Relaxed crystal structures

Co3Ge2 (Pmma), relaxed in r2SCAN:
{"group": "Pmma", "cell": {"a": 4.936, "b": 3.787, "c": 6.685}, "sites": [["Co", "2a", 0, 0, 0], ["Co", "2e", 0.25, 0, 0.3386], ["Co", "2d", 0, 0.5, 0.5], ["Ge", "2e", 0.25, 0, 0.6965], ["Ge", "2f", 0.25, 0.5, 0.1211]]}
